Relaxed surfaces of Mg8Mo16TeO55 (P1)

Miller indices refer to the conventional cell with roughly a = 8.1 Å, b = 11.4 Å, c = 15.1 Å, alpha = 89.8°, beta = 114.9°, gamma = 89.9°. A slab's termination, or an adsorbate's site, needn't be the most stable one. Unless it was free, the lattice is the bulk crystal's, which may come from another functional.

A (001) slab (8 Mg, 16 Mo, 55 O and 1 Te atoms), relaxed in r2SCAN with the first 32 atoms held:
80
Lattice="8.1391 0 0 0.0357 11.4616 0 0 0 26.6384" pbc="T T F"
Mo 7.868 3.659 11.447
Mo 7.891 9.326 11.414
Mo 3.395 3.741 11.622
Mo 3.411 9.355 11.628
O 1.546 9.194 11.938
O 4.149 2.231 12.036
O 1.53 3.803 11.954
O 7.131 10.764 12.015
Mg 5.618 0.768 12.051
O 7.109 5.08 12.059
Mg 5.657 6.505 12.102
O 4.172 7.894 12.148
O 7.042 2.293 12.178
O 7.057 7.985 12.152
O 4.231 10.734 12.429
O 4.247 5.045 12.486
O 5.709 0.809 14.164
O 5.747 6.543 14.234
O 2.91 3.566 14.474
O 2.916 9.3 14.488
Mg 4.329 10.79 14.542
O 2.817 0.767 14.597
O 5.803 3.643 14.622
Mg 4.317 5.069 14.586
O 2.835 6.497 14.632
O 5.825 9.382 14.613
O 0.278 2.199 14.753
O 0.287 7.927 14.799
Mo 6.546 2.134 15.023
Mo 6.561 7.886 15.079
Mo 2.09 2.21 15.207
Mo 2.106 7.942 15.231
O 0.858 2.131 7.343
O 0.851 7.845 7.42
O 0.905 10.735 7.391
O 0.856 5.004 7.477
O 3.546 0.715 7.612
O 6.15 2.11 7.609
O 6.096 5.032 7.643
O 6.106 7.837 7.623
O 6.183 10.757 7.591
Mg 7.584 9.272 7.741
Mg 7.56 3.597 7.767
O 3.493 6.464 7.825
Mo 1.672 0.716 7.939
Mo 1.615 6.44 8.138
Mo 5.328 0.7 8.217
Mo 5.309 6.443 8.3
O 7.632 3.626 9.732
O 7.675 9.236 9.7
O 1.313 6.48 9.813
O 5.438 0.703 9.948
O 3.657 4.004 9.965
O 5.518 6.47 10.019
O 3.707 9.456 9.96
Te 1.45 0.785 10.422
O 4.475 10.88 16.622
O 6.292 1.893 16.684
O 4.46 5.153 16.653
O 6.284 7.69 16.744
O 0.525 5.242 16.803
O 0.565 10.937 16.793
O 2.331 2.298 16.913
O 2.357 8.036 16.935
Mo 4.709 10.916 18.339
Mo 4.689 5.187 18.371
Mo 0.253 5.222 18.486
Mo 0.275 10.942 18.474
O 6.513 5.168 18.817
O 6.533 10.897 18.787
Mg 2.44 2.331 18.877
Mg 2.459 8.066 18.897
O 3.886 0.865 18.996
O 3.906 3.781 19.04
O 3.899 6.593 19.031
O 3.925 9.517 19.02
O 1.038 3.8 19.14
O 0.996 0.907 19.155
O 1.015 6.64 19.179
O 1.053 9.53 19.157

A (001) slab (8 Mg, 16 Mo, 55 O and 1 Te atoms), relaxed in r2SCAN with the first 32 atoms held:
80
Lattice="8.1391 0 0 0.0357 11.4616 0 0 0 26.6765" pbc="T T F"
Mo 4.675 5.063 11.445
Mo 4.696 10.801 11.412
Mo 0.219 5.027 11.614
Mo 0.242 10.749 11.586
O 6.489 5.053 11.892
O 6.511 10.79 11.859
O 0.94 0.796 12.019
O 3.942 3.612 12.033
O 0.954 6.533 12.043
O 3.971 9.354 12.013
Mg 2.435 2.208 12.06
Mg 2.475 7.927 12.088
O 3.839 0.691 12.171
O 3.867 6.415 12.201
O 1.065 9.419 12.444
O 1.05 3.7 12.474
O 2.53 2.13 14.19
O 2.528 7.868 14.197
O 7.879 5.205 14.511
O 2.726 10.718 14.486
O 7.969 10.93 14.476
O 5.296 0.76 14.613
O 7.797 2.275 14.648
Mg 1.133 3.684 14.595
O 2.671 5.027 14.59
O 7.765 8 14.636
Mg 1.145 9.367 14.567
O 5.24 6.545 14.788
Mo 3.424 0.761 14.878
Mo 3.372 6.542 15.049
Mo 7.068 0.806 15.194
Mo 7.049 6.554 15.253
O 5.724 0.929 7.491
O 5.745 3.769 7.481
O 5.742 6.662 7.52
O 5.767 9.5 7.458
O 2.853 0.933 7.596
O 2.862 3.745 7.636
O 2.87 6.66 7.615
O 2.88 9.47 7.644
Mg 4.338 10.933 7.747
O 0.247 2.311 7.834
Mg 4.322 5.205 7.776
O 0.265 8.039 7.851
Mo 6.506 2.345 8.161
Mo 6.523 8.088 8.168
Mo 2.071 2.332 8.28
Mo 2.09 8.06 8.298
O 4.429 5.175 9.741
O 4.444 10.908 9.71
O 6.229 2.346 9.844
O 6.238 8.125 9.849
O 0.512 10.527 9.924
O 2.3 2.287 9.997
O 0.485 4.802 9.952
O 2.326 8.013 10.014
O 1.316 9.349 16.634
O 1.242 3.744 16.686
O 3.076 6.74 16.706
O 7.187 0.727 16.915
O 5.398 3.916 16.867
O 5.466 9.294 16.89
O 7.271 6.5 16.964
Te 3.202 0.886 17.348
Mo 1.447 3.707 18.411
Mo 1.493 9.376 18.364
Mo 5.129 3.773 18.544
Mo 5.17 9.372 18.566
Mg 7.311 0.815 18.882
O 3.253 3.848 18.931
Mg 7.348 6.552 18.939
O 3.292 9.29 18.917
O 0.644 2.286 19.045
O 0.678 7.983 19.013
O 0.667 10.778 19.003
O 5.912 2.308 19.121
O 0.63 5.087 19.081
O 5.926 10.827 19.2
O 5.925 5.134 19.298
O 5.965 7.993 19.293
